Relaxed point defects in Pt11Ge6 (Amm2)

Each is one defect in a periodic cell, named by the atoms that it adds and removes. Nearby atoms may have rearranged, and its site needn't be the most stable one. Unless it was free, the lattice is the bulk crystal's, which may come from another functional.

One Pt vacancy (Ge18Pt32), relaxed in PBEsol:
50
Lattice="6.8759 -5.7826 3.3769 13.7517 0 6.7537 -6.8759 0 6.7537" pbc="T T T"
Pt -1.441 -0.016 2.085
Pt 1.39 -0.019 2.051
Pt 4.945 -4.239 2.633
Ge 1.705 -1.927 3.549
Ge 5.156 -1.921 3.557
Pt -3.443 -0.126 4.204
Pt 3.43 -0.007 4.178
Pt 6.869 -3.383 4.683
Pt 3.433 -3.688 5.078
Pt 10.311 -3.702 5.127
Pt -1.739 -1.535 6.014
Pt 1.791 -1.538 5.985
Pt 5.088 -1.528 5.999
Pt 8.668 -1.514 6.028
Pt 11.94 -1.532 6.036
Ge 1.704 -3.873 6.928
Ge 5.17 -3.852 6.929
Ge 8.525 -3.877 6.903
Ge 12.089 -3.892 6.913
Ge -3.433 -0.009 7.089
Ge 3.425 -0.004 7.141
Ge 10.307 -0.168 7.297
Pt 0.005 -2.426 8.085
Pt 6.913 -2.39 8.107
Pt 13.694 -2.414 8.124
Pt -3.449 -2.086 8.401
Pt 3.436 -2.109 8.412
Pt -1.399 -0.022 8.807
Pt 5.462 -0.005 8.846
Pt 8.298 -0.019 8.828
Pt 5.044 -4.232 9.345
Pt 8.815 -4.154 9.337
Pt 11.811 -4.179 9.348
Pt 15.647 -4.256 9.382
Pt 1.848 -4.232 9.36
Ge -0.037 -5.7 10.032
Ge 6.928 -5.699 10.028
Ge 13.725 -5.698 10.03
Ge 1.717 -1.928 10.331
Ge 5.153 -1.929 10.331
Ge 8.591 -1.923 10.313
Ge 12.008 -1.937 10.304
Pt 3.438 -0.05 10.964
Pt 6.868 -3.391 11.425
Pt 13.748 -3.393 11.398
Pt 10.309 -3.625 11.786
Pt 8.289 -5.776 12.239
Pt 8.601 -1.543 12.781
Ge 8.596 -3.852 13.714
Ge 12.033 -3.865 13.698
